Relaxed surfaces of CdIn4S4ZnSe4 (Pm)

Miller indices refer to the conventional cell with roughly a = 6.9 Å, b = 4.0 Å, c = 13.1 Å, beta = 100.1°. A slab's termination, or an adsorbate's site, needn't be the most stable one. Unless it was free, the lattice is the bulk crystal's, which may come from another functional.

A (001) slab (1 Cd, 4 In, 4 S, 4 Se and 1 Zn atoms), relaxed in r2SCAN+rVV10 with the first 6 atoms held:
14
Lattice="4.0009 0 0 0 6.9419 0 0 0 24.1058" pbc="T T F"
S 0 5.752 10.549
S 2 2.385 10.623
Cd 0 1.147 11.84
In 2 4.672 11.83
S 0 3.526 13.273
S 2 6.911 13.257
Se 0 1.083 7.184
Se 2 4.798 7.195
In 2 2.422 8.103
Zn 0 5.765 8.187
In 2 6.91 15.641
In 0 3.485 15.665
Se 0 1.152 16.873
Se 2 4.623 16.931
